Relaxed structures from a DFT study of interstitial H in amorphous In-W oxide (In:W = 14:1)

They can include metastable forms and reference structures, such as a clean host or a free molecule. Learned potentials proposed many of the starting structures, and made any amorphous part.

A periodic cell (HIn56O96W4, charge +1), relaxed in HSE06:
157
Lattice="12.7153 0 0 0 12.7153 0 0 0 12.7153" pbc="T T T"
O 12.473 0.029 0.064
O 11.275 4.08 0.098
In 0.594 4.425 0.114
In 7.611 4.491 0.148
O 5.257 0.992 0.227
In 3.017 1.549 0.16
In 6.298 7.904 0.297
O 2.816 12.199 0.428
O 4.706 9.395 0.474
In 4.806 11.563 0.461
O 9.713 6.551 0.642
O 1.127 2.447 0.715
O 4.786 6.583 0.839
In 11.502 11.167 0.885
O 2.292 5.284 0.984
In 8.521 10.592 1.018
O 8.028 8.597 1.137
In 3.304 8.176 1.456
O 1.03 7.941 1.601
O 5.995 4.015 1.722
O 8.647 4.216 1.883
O 10.399 9.057 1.93
O 7.501 1.001 1.986
In 5.537 2.009 2.028
O 11.099 2.078 2.096
In 4.184 5.057 2.127
O 9.907 11.809 2.059
In 10.725 4.185 2.185
W 9.411 7.522 2.152
O 3.383 1.728 2.454
O 0.09 4.447 2.506
O 5.065 11.854 2.509
In 1.362 2.713 2.783
In 1.296 6.091 2.773
O 12.546 11.05 2.826
In 9.593 1.014 2.891
O 7.85 6.82 2.893
O 10.649 6.371 2.987
O 2.714 9.537 3.013
O 3.249 6.818 3.06
In 0.72 9.207 3.291
O 8.073 10.535 3.31
In 7.333 4.821 3.38
O 2.726 4.206 3.512
In 6.894 12.207 3.464
O 5.535 8.965 3.61
In 10.275 10.49 3.78
O 5.359 5.313 3.983
In 4.19 10.562 3.982
O 9.832 3.589 4.118
O 5.493 2.357 4.17
O 9.427 8.394 4.154
In 3.736 0.855 4.365
O 0.559 7.141 4.442
In 4.738 7.268 4.446
O 0.856 1.675 4.512
In 7.419 8.831 4.522
In 0.258 12.388 4.481
O 8.278 0.711 4.554
O 10.802 12.462 4.577
O 11.822 9.35 4.745
O 2.503 11.906 4.726
H 1.752 4.613 4.937
In 11.117 7.244 4.904
O 5.388 12.266 4.944
In 4.119 3.953 5.073
O 7.643 4.284 5.446
In 7.133 2.198 5.503
O 6.466 7.412 5.765
O 3.246 2.218 5.913
W 9.982 3.879 5.873
O 1.725 4.683 5.905
O 9.842 5.758 5.885
O 11.682 3.505 5.99
O 3.588 7.127 6.106
O 7.463 10.24 6.133
O 4.308 10.094 6.19
In 1.535 6.972 6.346
In 9.833 0.251 6.383
O 0.334 11.549 6.439
O 9.105 2.354 6.467
In 0.994 2.736 6.499
In 12.056 9.603 6.844
In 2.459 11.091 6.759
O 5.031 4.383 6.864
In 6.748 5.672 6.867
O 11.721 7.384 6.942
O 10.118 10.729 6.886
In 5.847 11.653 6.87
O 6.178 1.239 7.029
O 1.452 9.057 6.959
In 4.62 8.444 7.388
O 11.392 1.061 7.508
O 8.97 8.44 7.631
O 8.274 12.327 7.626
O 3.985 12.416 7.615
In 4.267 1.875 7.723
W 8.54 10.171 7.702
O 1.428 1.397 8.04
O 9.988 4.277 7.971
In 10.057 6.502 7.971
O 2.105 6.241 8.212
O 5.474 6.784 8.261
O 0.297 3.837 8.433
In 3.887 5.27 8.4
O 6.616 10.412 8.437
In 0.053 12.481 8.397
O 8.024 5.95 8.653
In 7.318 1.21 8.835
In 11.24 2.697 8.815
O 1.833 11.371 8.841
O 12.108 9.724 8.886
O 3.424 3.286 9.031
O 6.72 3.276 8.993
O 3.581 8.974 9.064
In 1.469 9.222 9.174
O 9.327 1.989 9.497
In 0.563 5.706 9.457
O 8.889 10.314 9.54
O 5.117 1.179 9.62
In 8.531 3.978 9.568
In 3.605 12.353 9.706
In 1.506 2.622 9.847
O 11.153 5.871 9.811
O 11.508 12.045 10.016
In 6.524 6.709 10.058
O 0.658 7.624 10.189
O 4.824 5.321 10.361
O 7.674 0.015 10.519
O 12.232 2.272 10.634
In 5.218 3.078 10.609
In 10.911 9.978 10.552
In 6.883 10.73 10.551
In 9.798 0.169 10.685
O 2.273 0.85 10.856
O 6.183 8.633 10.929
O 4.787 11.172 10.926
O 1.575 4.61 10.962
O 10.091 7.857 11.097
In 4.008 9.166 11.082
O 2.029 9.979 11.212
O 9.228 4.935 11.289
W 10.561 6.237 11.564
O 7.065 2.9 11.714
In 1.27 11.79 11.818
In 3.424 5.507 11.902
O 7.066 6.252 11.987
O 2.879 7.575 12.048
O 9.834 10.966 12.101
O 3.891 3.373 12.211
In 0.834 8.216 12.16
O 12.327 9.885 12.202
O 12.218 6.411 12.293
O 9.549 1.189 12.444
In 7.414 0.929 12.486
In 11.551 1.908 12.68
O 6.946 11.373 12.687

A periodic cell (HIn56O96W4, charge +1), relaxed in r2SCAN:
157
Lattice="12.7153 0 0 0 12.7153 0 0 0 12.7153" pbc="T T T"
O 5.307 1.011 0.146
In 2.986 1.552 0.094
O 11.306 4 0.103
In 11.623 1.835 0.186
In 0.6 4.521 0.197
In 7.657 4.499 0.196
O 2.821 12.198 0.184
O 12.624 0.039 0.286
In 6.294 7.943 0.331
In 4.811 11.585 0.386
O 4.676 9.411 0.452
O 1.113 2.487 0.664
O 9.707 6.519 0.671
O 4.773 6.615 0.857
In 11.566 11.143 0.925
O 2.325 5.351 1.005
In 8.565 10.612 0.981
O 8.065 8.608 1.143
In 3.29 8.164 1.469
O 1.065 7.9 1.609
O 6.032 4.037 1.712
O 10.443 9.047 1.922
O 7.553 0.997 1.964
In 5.535 2.001 1.968
O 8.665 4.18 1.958
O 9.942 11.817 2.04
O 11.185 2.078 2.24
In 10.736 4.198 2.216
In 4.225 5.058 2.152
W 9.417 7.533 2.182
O 3.363 1.681 2.372
O 5.074 11.864 2.439
O 0.096 4.446 2.492
In 1.385 2.687 2.746
In 9.615 1.011 2.923
In 1.385 5.99 2.937
O 7.817 6.831 2.899
O 12.553 11.014 2.865
O 10.649 6.335 3.001
O 2.725 9.563 3.007
O 3.284 6.839 3.131
In 0.743 9.156 3.306
O 8.108 10.528 3.285
O 2.744 4.186 3.416
In 7.289 4.828 3.409
In 6.896 12.198 3.41
O 5.539 8.967 3.562
In 10.305 10.487 3.778
In 4.207 10.606 3.958
O 5.514 2.31 4.07
O 5.327 5.3 4.065
O 9.449 8.358 4.143
O 9.891 3.468 4.15
In 3.773 0.949 4.369
O 0.906 1.695 4.497
O 0.592 7.144 4.493
In 4.761 7.306 4.508
In 7.427 8.797 4.453
In 0.3 12.408 4.456
O 8.275 0.669 4.571
O 10.815 12.473 4.561
O 11.816 9.303 4.73
O 2.547 11.965 4.701
In 11.155 7.203 4.921
O 5.415 12.282 4.913
In 3.797 4.254 5.231
In 7.098 2.223 5.419
O 7.701 4.288 5.465
O 6.515 7.413 5.801
O 3.254 2.28 5.943
W 9.964 3.79 5.904
O 9.937 5.677 5.859
O 1.889 4.779 6.033
O 11.651 3.245 6.149
O 7.425 10.176 6.07
O 3.708 7.087 6.242
O 4.344 10.114 6.164
In 9.669 0.129 6.306
In 1.107 2.869 6.399
In 1.626 6.926 6.402
O 0.372 11.531 6.383
O 9.042 2.295 6.514
In 2.522 11.123 6.732
In 12.08 9.582 6.797
O 10.04 10.63 6.767
O 5.038 4.335 6.928
In 6.761 5.634 6.918
O 1.463 9.045 6.943
In 5.907 11.712 6.859
O 6.242 1.302 7.006
O 11.701 7.402 6.996
In 4.873 8.549 7.436
O 8.918 8.306 7.569
W 8.499 10.036 7.633
O 8.059 12.217 7.562
O 4.031 12.526 7.577
In 4.439 2.065 7.7
O 11.009 0.639 7.782
O 0.898 1.55 8.038
O 9.981 4.236 7.967
In 10.062 6.439 7.966
O 5.544 6.79 8.309
In 3.879 5.372 8.421
O 2.135 6.451 8.404
O 6.553 10.176 8.387
In 12.703 12.308 8.389
In 11.319 2.567 8.516
O 0.212 3.998 8.534
O 8.066 5.913 8.708
In 7.401 1.227 8.817
O 12.132 10.047 8.807
O 1.905 11.421 8.805
O 3.39 3.348 8.992
O 6.767 3.293 8.986
O 3.643 9.01 9.029
In 1.531 9.225 9.126
O 9.414 1.993 9.516
In 0.517 5.838 9.516
O 8.936 10.291 9.452
O 5.17 1.24 9.619
In 8.595 3.948 9.633
In 3.643 12.439 9.68
In 1.508 2.747 9.777
O 11.083 5.905 9.842
In 6.58 6.699 10.11
O 0.393 7.812 10.157
O 4.867 5.307 10.383
O 11.864 12.155 10.351
In 6.939 10.71 10.5
O 7.785 12.709 10.483
In 10.967 9.948 10.555
In 9.943 0.207 10.693
O 2.207 0.97 10.743
O 12.095 2.403 10.684
In 5.285 3.103 10.65
H 11.755 3.279 10.94
O 4.846 11.203 10.854
O 1.538 4.664 10.992
O 6.225 8.645 10.952
O 10.033 7.945 11.126
In 4.024 9.203 11.055
O 2.011 9.987 11.152
O 9.238 4.95 11.352
W 10.52 6.312 11.59
In 1.143 11.838 11.618
O 7.165 2.913 11.701
In 3.439 5.511 11.909
O 2.875 7.57 11.959
O 9.875 11.001 12.047
O 7.089 6.272 12.057
O 3.913 3.385 12.228
In 0.864 8.24 12.163
O 12.33 9.876 12.22
O 12.201 6.438 12.297
In 7.481 0.91 12.462
O 9.627 1.187 12.487
O 6.973 11.365 12.651

A periodic cell (HIn56O96W4, charge +1), relaxed in HSE06:
157
Lattice="12.7153 0 0 0 12.7153 0 0 0 12.7153" pbc="T T T"
In 3.017 1.567 0.127
O 11.347 3.926 0.122
O 5.327 1.005 0.17
In 11.627 1.801 0.225
In 0.614 4.471 0.19
In 7.664 4.535 0.18
O 2.843 12.226 0.248
In 6.294 7.926 0.287
O 12.59 12.712 0.256
In 4.821 11.588 0.427
O 4.683 9.409 0.463
O 9.694 6.561 0.631
O 1.137 2.452 0.706
O 4.787 6.593 0.831
In 11.559 11.097 0.92
O 2.327 5.322 0.989
In 8.559 10.597 0.991
O 8.025 8.614 1.146
In 3.295 8.161 1.453
O 1.068 7.895 1.6
O 6.036 4.039 1.715
O 8.667 4.2 1.932
O 10.396 9.047 1.925
O 7.571 0.956 1.959
In 5.577 2.01 1.964
O 9.951 11.775 2.047
In 4.227 5.046 2.142
In 10.741 4.185 2.195
W 9.39 7.521 2.165
O 11.139 2.065 2.26
O 3.404 1.724 2.393
O 0.103 4.445 2.475
O 5.073 11.865 2.476
In 1.413 2.702 2.771
O 7.815 6.798 2.849
O 12.589 10.996 2.842
In 9.604 0.952 2.897
In 1.387 5.994 2.905
O 10.635 6.357 2.969
O 2.729 9.534 3.019
O 3.301 6.829 3.079
In 0.746 9.141 3.297
O 8.101 10.548 3.33
O 2.736 4.215 3.421
In 7.293 4.819 3.403
In 6.891 12.213 3.45
O 5.55 8.989 3.625
In 10.287 10.464 3.779
O 5.62 2.178 4.045
In 4.195 10.589 3.97
O 5.309 5.248 4.054
O 9.414 8.349 4.135
O 9.94 3.612 4.157
In 3.837 0.929 4.351
In 4.795 7.271 4.441
In 0.307 12.377 4.438
O 0.874 1.673 4.478
O 0.57 7.125 4.462
In 7.426 8.843 4.529
O 8.313 0.674 4.566
O 10.838 12.428 4.551
O 11.812 9.3 4.718
O 2.57 11.977 4.704
In 11.13 7.214 4.893
O 5.42 12.209 4.95
In 3.738 4.302 5.259
In 7.141 2.205 5.444
O 7.686 4.274 5.449
O 6.524 7.34 5.717
O 3.297 2.28 5.891
W 9.98 3.847 5.905
O 9.896 5.735 5.885
O 1.814 4.718 6.026
O 3.611 7.008 6.094
O 11.663 3.349 6.157
O 4.301 10.087 6.214
O 7.427 10.181 6.159
In 9.744 0.163 6.293
In 1.098 2.792 6.361
In 1.532 6.866 6.391
O 0.39 11.521 6.377
O 9.094 2.33 6.475
In 2.514 11.159 6.734
In 12.099 9.575 6.791
O 10.074 10.657 6.798
O 5.016 4.337 6.926
In 6.726 5.636 6.888
In 5.89 11.668 6.893
O 6.254 1.279 7.013
O 11.703 7.408 6.952
O 1.475 9.003 6.963
In 4.53 8.417 7.388
O 8.187 12.284 7.567
O 4.031 12.519 7.586
O 11.145 0.766 7.67
In 4.43 2.026 7.678
O 8.938 8.395 7.678
W 8.539 10.132 7.704
In 10.024 6.503 7.947
O 1.06 1.522 8.013
O 9.957 4.282 7.972
O 5.459 6.798 8.258
O 2.131 6.362 8.352
In 0.008 12.345 8.38
In 3.866 5.292 8.455
O 6.65 10.391 8.475
In 11.271 2.624 8.553
O 0.181 3.962 8.616
O 7.999 5.931 8.668
In 7.41 1.218 8.819
O 12.148 10.027 8.805
O 1.904 11.433 8.8
O 3.403 3.294 8.997
O 6.775 3.267 9.014
O 3.579 8.994 9.079
In 1.486 9.267 9.147
O 9.414 2.011 9.512
In 0.527 5.815 9.531
O 8.995 10.381 9.502
O 5.17 1.231 9.611
In 8.579 3.981 9.612
In 3.646 12.447 9.684
In 1.513 2.712 9.773
O 11.07 6.013 9.79
In 6.524 6.732 10.055
O 0.478 7.772 10.168
O 11.794 12.155 10.29
O 4.855 5.305 10.377
O 7.78 0.037 10.517
In 10.965 10.015 10.551
In 6.919 10.762 10.55
In 9.927 0.228 10.717
O 12.108 2.349 10.701
In 5.298 3.079 10.654
O 2.217 0.947 10.77
O 6.188 8.653 10.932
O 4.813 11.214 10.886
H 11.783 3.218 10.986
O 1.554 4.648 10.999
O 10.014 8.002 11.104
In 4.003 9.223 11.081
O 1.997 10.014 11.177
O 9.276 4.971 11.314
W 10.5 6.378 11.536
O 7.153 2.929 11.738
In 1.201 11.859 11.677
In 3.446 5.513 11.914
O 7.089 6.273 11.987
O 2.876 7.583 11.989
O 9.882 11.014 12.088
O 3.924 3.375 12.21
In 0.856 8.227 12.165
O 12.308 9.839 12.21
O 12.158 6.419 12.255
In 7.492 0.931 12.479
O 9.629 1.194 12.501
O 6.973 11.361 12.663

A periodic cell (HIn56O96W4, charge +1), relaxed in r2SCAN:
157
Lattice="12.7153 0 0 0 12.7153 0 0 0 12.7153" pbc="T T T"
O 5.322 1.044 0.039
In 2.923 1.539 0.073
O 11.202 4.178 0.11
O 12.604 0.116 0.248
In 0.552 4.553 0.216
O 2.796 12.19 0.222
In 7.652 4.546 0.286
In 4.801 11.617 0.319
In 6.23 7.963 0.355
O 4.636 9.442 0.418
O 1.094 2.53 0.644
O 9.613 6.48 0.71
O 4.713 6.638 0.908
In 8.573 10.572 0.938
In 11.548 11.246 0.9
O 2.327 5.312 1.059
O 8.013 8.597 1.151
In 3.278 8.183 1.489
O 1.046 7.86 1.609
O 5.961 4.081 1.756
O 7.558 1.01 1.911
In 5.521 2.021 1.889
O 10.383 9.019 1.941
O 9.901 11.801 2.029
O 11.126 2.112 2.089
O 8.6 4.183 2.068
In 10.688 4.194 2.239
W 9.357 7.519 2.205
In 4.195 5.139 2.292
O 3.37 1.734 2.364
O 5.076 11.925 2.371
O 0.058 4.434 2.503
In 1.412 2.728 2.72
O 12.531 10.995 2.824
In 9.614 1.03 2.86
In 1.339 5.999 2.927
O 7.753 6.85 2.938
O 2.651 9.639 2.915
O 10.588 6.315 3.015
O 3.211 6.917 3.209
In 0.694 9.131 3.263
O 8.067 10.526 3.278
O 5.476 8.912 3.436
In 6.894 12.236 3.355
O 2.681 4.242 3.529
In 7.183 4.863 3.471
In 10.259 10.48 3.766
In 4.201 10.612 3.837
O 5.611 2.152 3.996
O 9.874 3.348 4.211
O 5.268 5.394 4.181
O 9.386 8.348 4.173
In 3.813 0.975 4.385
O 0.926 1.63 4.421
In 7.337 8.792 4.385
In 0.348 12.335 4.394
O 8.309 0.643 4.542
O 0.516 7.097 4.494
O 10.856 12.476 4.511
In 4.541 7.513 4.703
O 11.78 9.276 4.685
O 2.6 11.963 4.697
In 11.093 7.183 4.912
O 5.422 12.153 4.885
In 7.135 2.201 5.378
In 3.629 4.487 5.39
O 7.672 4.287 5.506
O 9.96 5.609 5.87
O 6.404 7.512 5.85
O 4.138 9.578 5.868
O 3.335 2.323 5.961
W 9.949 3.727 5.958
O 7.404 10.121 6.092
O 11.601 3.123 6.223
O 1.651 4.606 6.224
O 3.5 6.553 6.223
In 9.773 0.141 6.26
In 1.051 2.63 6.314
O 0.382 11.49 6.327
In 1.385 6.8 6.457
O 8.977 2.241 6.588
In 2.555 10.916 6.648
In 12.092 9.558 6.74
O 10.057 10.6 6.673
In 6.089 11.828 6.809
In 6.741 5.706 6.895
O 1.435 8.963 6.896
O 6.219 1.328 7.006
O 11.729 7.328 6.976
O 5.039 4.417 7.056
O 8.968 8.259 7.55
In 5.155 8.821 7.542
O 8.124 12.217 7.481
W 8.574 9.994 7.601
O 4.185 12.015 7.559
In 4.56 2.43 7.707
O 10.963 0.601 7.883
O 0.904 1.498 8.044
H 2.26 3.966 7.961
O 9.923 4.202 7.995
In 10.077 6.377 7.986
O 5.586 6.938 8.315
In 3.847 5.737 8.415
O 6.621 10.165 8.399
In 12.709 12.262 8.367
O 1.972 6.583 8.483
O 2.919 3.668 8.634
In 7.603 1.242 8.683
In 11.302 2.566 8.697
O 0.129 4.009 8.658
O 8.019 5.885 8.713
O 12.117 9.975 8.742
O 1.889 11.35 8.704
O 3.663 8.924 8.99
O 6.737 3.168 9.073
In 1.52 9.13 9.084
O 8.981 10.299 9.386
O 4.715 1.479 9.526
In 3.575 12.412 9.547
O 9.393 2.005 9.579
In 0.451 5.818 9.644
In 8.555 3.952 9.688
In 1.325 2.672 9.907
O 11.008 5.883 9.895
In 6.566 6.682 10.141
O 0.274 7.853 10.203
O 4.811 5.269 10.32
O 11.878 11.985 10.336
O 7.75 0.003 10.394
In 6.938 10.72 10.495
In 10.002 0.138 10.65
In 11.065 9.849 10.572
O 2.179 0.907 10.744
O 12.095 2.188 10.659
In 5.362 3.035 10.803
O 4.831 11.241 10.792
O 6.222 8.654 10.952
In 4.005 9.223 11.027
O 1.544 4.663 11.055
O 2.001 9.981 11.086
O 10.066 7.908 11.244
O 9.128 4.986 11.385
In 1.121 11.825 11.63
W 10.516 6.246 11.671
O 7.214 2.933 11.791
O 2.869 7.556 11.929
In 3.441 5.49 11.952
O 9.875 10.937 12.003
O 6.945 6.243 12.101
O 3.888 3.367 12.222
In 0.871 8.249 12.177
O 12.218 6.463 12.333
O 12.378 9.91 12.296
In 7.528 0.884 12.429
O 9.634 1.098 12.439
O 6.982 11.369 12.616
In 11.591 1.95 12.706

A periodic cell (HIn56O96W4, charge +1), relaxed in HSE06:
157
Lattice="12.7153 0 0 0 12.7153 0 0 0 12.7153" pbc="T T T"
O 5.309 1.025 0.096
In 2.95 1.554 0.089
O 11.237 4.121 0.135
O 12.561 0.09 0.197
In 0.562 4.517 0.221
O 2.803 12.215 0.238
In 7.661 4.551 0.265
In 6.235 7.951 0.322
O 4.641 9.437 0.425
In 4.793 11.611 0.36
O 1.117 2.504 0.679
O 9.625 6.511 0.678
O 4.727 6.635 0.899
In 8.558 10.562 0.935
In 11.556 11.214 0.897
O 2.326 5.307 1.05
O 7.999 8.594 1.14
In 3.282 8.176 1.488
O 1.045 7.866 1.611
O 5.964 4.082 1.773
O 7.555 0.974 1.913
In 5.535 2.037 1.904
O 10.364 9.012 1.936
O 8.607 4.224 2.042
O 9.911 11.76 2.016
O 11.085 2.085 2.094
In 10.698 4.174 2.23
W 9.357 7.51 2.19
In 4.203 5.149 2.287
O 3.391 1.738 2.392
O 5.071 11.88 2.409
O 0.07 4.428 2.506
In 1.433 2.727 2.743
In 9.595 0.974 2.823
O 12.561 10.994 2.812
In 1.347 5.998 2.918
O 7.77 6.853 2.923
O 2.662 9.612 2.936
O 10.586 6.331 2.997
O 3.226 6.911 3.195
In 0.704 9.131 3.263
O 8.063 10.538 3.29
In 6.881 12.236 3.379
O 2.69 4.252 3.517
In 7.196 4.878 3.46
O 5.485 8.913 3.496
In 10.253 10.454 3.756
In 4.198 10.585 3.874
O 5.655 2.073 3.995
O 9.908 3.454 4.204
O 5.271 5.373 4.171
O 9.387 8.354 4.161
In 3.839 0.943 4.379
O 0.903 1.615 4.421
In 7.351 8.808 4.409
In 0.336 12.319 4.404
O 8.325 0.654 4.532
O 0.518 7.08 4.492
O 10.846 12.416 4.516
In 4.573 7.478 4.7
O 11.791 9.277 4.682
O 2.609 11.955 4.717
In 11.092 7.189 4.9
O 5.429 12.125 4.912
In 7.157 2.204 5.384
In 3.626 4.476 5.381
O 7.66 4.287 5.483
O 6.434 7.482 5.823
O 3.36 2.313 5.929
W 9.968 3.76 5.946
O 9.939 5.642 5.887
O 4.129 9.579 5.916
O 7.424 10.127 6.117
In 9.771 0.148 6.25
O 11.619 3.199 6.197
O 1.666 4.577 6.221
O 3.499 6.537 6.187
In 1.049 2.618 6.307
O 0.389 11.474 6.332
In 1.403 6.799 6.44
O 9.011 2.269 6.544
O 10.064 10.608 6.74
In 2.554 10.922 6.665
In 12.099 9.549 6.75
In 6.094 11.837 6.829
In 6.735 5.706 6.878
O 1.433 8.956 6.921
O 6.234 1.348 7.016
O 11.702 7.352 6.953
O 5.04 4.412 7.056
O 8.129 12.241 7.487
O 8.959 8.29 7.601
In 5.112 8.846 7.593
W 8.57 10.013 7.625
O 4.193 12.013 7.581
In 4.541 2.419 7.684
O 11.04 0.679 7.77
O 0.977 1.485 8.029
H 2.263 3.955 7.954
O 9.935 4.216 7.995
In 10.068 6.399 7.971
O 5.561 6.949 8.294
In 12.713 12.287 8.35
In 3.848 5.716 8.396
O 1.972 6.515 8.438
O 6.599 10.186 8.402
O 2.918 3.655 8.623
In 7.584 1.249 8.707
In 11.29 2.571 8.711
O 0.123 3.984 8.678
O 7.996 5.889 8.69
O 1.883 11.366 8.71
O 12.123 9.937 8.762
O 3.632 8.919 9.036
O 6.765 3.177 9.11
In 1.501 9.154 9.102
O 8.938 10.326 9.41
O 4.713 1.504 9.513
O 9.389 1.995 9.563
In 0.469 5.793 9.637
In 3.58 12.429 9.55
In 8.58 3.973 9.658
In 1.322 2.652 9.894
O 11.013 5.93 9.865
In 6.541 6.686 10.116
O 0.366 7.8 10.214
O 4.788 5.286 10.314
O 11.802 12.006 10.272
O 7.717 0.017 10.409
In 6.902 10.731 10.503
In 11.035 9.91 10.562
In 9.96 0.145 10.685
O 12.102 2.176 10.659
O 2.189 0.905 10.75
In 5.36 3.067 10.783
O 4.808 11.249 10.809
O 6.196 8.649 10.94
O 1.541 4.651 11.065
In 3.977 9.24 11.057
O 1.979 10.006 11.109
O 10.056 7.931 11.204
O 9.16 4.985 11.363
W 10.509 6.29 11.631
In 1.15 11.851 11.643
O 7.165 2.925 11.838
In 3.425 5.496 11.949
O 2.864 7.574 11.974
O 9.861 10.953 12.015
O 6.953 6.235 12.062
O 3.894 3.37 12.203
In 0.859 8.247 12.183
O 12.183 6.449 12.315
O 12.34 9.883 12.273
In 7.497 0.884 12.441
O 9.602 1.12 12.445
O 6.972 11.364 12.617
In 11.577 1.939 12.709

A periodic cell (HIn56O96W4, charge -1), relaxed in r2SCAN:
157
Lattice="12.7153 0 0 0 12.7153 0 0 0 12.7153" pbc="T T T"
O 5.583 0.815 0.097
In 2.656 1.487 0.087
O 11.196 4.266 0.114
O 2.8 12.164 0.136
In 0.552 4.63 0.203
O 12.695 0.148 0.257
In 7.627 4.734 0.274
In 6.324 8.288 0.371
In 4.812 11.583 0.391
O 4.493 9.478 0.47
O 0.988 2.611 0.676
O 9.67 6.489 0.748
O 4.78 6.808 0.941
In 8.589 10.854 1.047
O 2.326 5.381 1.059
In 11.802 11.213 1.056
O 8.204 8.709 1.323
In 5.261 2.374 1.391
O 8.064 0.27 1.638
In 3.264 8.236 1.586
O 5.986 4.295 1.734
O 1.096 7.957 1.657
O 8.592 4.134 1.993
O 11.139 2.107 2.096
O 10.713 8.854 2.068
O 3.26 1.762 2.208
In 10.669 4.204 2.249
W 9.47 7.573 2.225
O 10.2 11.599 2.215
In 4.209 5.243 2.255
O 0.054 4.493 2.504
O 4.915 11.866 2.492
In 1.329 2.757 2.783
O 0.157 11.139 2.904
In 9.768 0.882 2.957
In 1.346 6.005 3.019
O 7.811 6.874 3.027
O 10.568 6.249 3.129
O 2.732 9.515 3.223
O 6.035 1.74 3.253
O 3.23 6.871 3.254
In 6.863 12.374 3.277
O 2.734 4.211 3.427
In 0.718 9.181 3.38
O 8.071 10.613 3.407
In 7.298 4.892 3.469
O 5.523 8.93 3.558
In 4.021 0.838 3.963
In 10.189 10.493 4.021
In 4.25 10.578 4.069
O 9.868 3.477 4.202
O 5.296 5.3 4.176
O 9.449 8.402 4.228
In 7.408 8.777 4.43
O 8.31 0.75 4.546
O 0.53 7.189 4.528
In 0.401 12.492 4.507
O 0.909 1.811 4.566
In 4.75 7.323 4.6
O 2.637 12.091 4.739
O 10.866 12.539 4.651
O 11.805 9.358 4.765
O 5.539 12.231 4.924
In 11.097 7.175 4.973
In 6.788 2.164 5.243
In 3.711 4.284 5.296
O 4.519 2.346 5.354
O 7.566 4.197 5.489
O 1.792 4.884 5.933
O 6.493 7.421 5.888
W 9.857 3.752 5.962
O 9.8 5.66 5.96
O 7.387 10.07 6.133
O 11.548 3.213 6.203
O 4.346 10.148 6.24
In 9.599 0.206 6.345
O 3.69 7.178 6.314
In 1.618 6.98 6.437
O 0.383 11.572 6.412
O 8.953 2.306 6.597
In 0.922 3.041 6.554
O 9.99 10.627 6.669
H 2.653 2.441 6.82
In 12.046 9.594 6.817
In 2.527 11.196 6.752
In 5.917 11.742 6.89
In 6.687 5.615 6.975
O 11.681 7.384 7.017
O 1.42 9.075 6.952
O 6.299 1.314 7.058
O 4.909 4.405 7.057
In 4.911 8.572 7.518
In 4.408 2.103 7.604
W 8.488 10.03 7.645
O 8.022 12.162 7.592
O 4.015 12.581 7.577
O 8.971 8.313 7.654
O 10.768 0.516 8.05
In 10.061 6.413 8.027
O 0.578 1.584 8.131
O 10.009 4.215 8.062
O 2.132 6.466 8.441
O 5.5 6.777 8.421
O 6.537 10.139 8.423
In 12.619 12.3 8.409
O 0.269 4.087 8.481
In 3.846 5.37 8.603
In 11.294 2.546 8.741
O 8.034 5.93 8.736
O 12.061 10.033 8.822
O 1.872 11.465 8.821
In 7.351 1.236 8.869
O 3.591 9.064 9.022
O 6.717 3.337 9.115
In 1.485 9.249 9.122
O 3.426 3.316 9.182
O 8.94 10.318 9.472
O 5.183 1.235 9.593
O 9.271 2.007 9.586
In 8.576 3.985 9.645
In 0.521 5.86 9.575
In 3.652 12.466 9.683
In 1.421 2.761 9.825
O 11.086 5.851 9.936
In 6.574 6.704 10.205
O 0.343 7.843 10.165
O 11.891 12.066 10.399
In 6.908 10.665 10.528
In 9.934 0.116 10.576
O 4.881 5.287 10.559
In 10.936 9.901 10.648
O 7.738 12.673 10.574
O 2.193 0.965 10.72
O 12.189 2.442 10.677
In 5.204 3.065 10.671
O 4.813 11.209 10.845
O 6.085 8.632 10.911
O 1.606 4.723 11.049
In 3.958 9.218 11.056
O 1.945 9.983 11.136
O 10.098 7.883 11.252
O 9.12 4.999 11.379
In 1.085 11.836 11.53
W 10.548 6.216 11.694
O 2.833 7.58 11.925
O 6.969 3.045 11.975
In 3.452 5.586 12.024
O 9.864 11.074 12.068
O 7.116 6.53 12.18
In 0.858 8.266 12.188
O 9.72 1.272 12.287
O 12.309 9.886 12.305
In 7.652 1.094 12.431
O 3.971 3.194 12.443
O 12.254 6.51 12.358
In 11.627 1.982 12.683
O 6.84 10.673 12.68
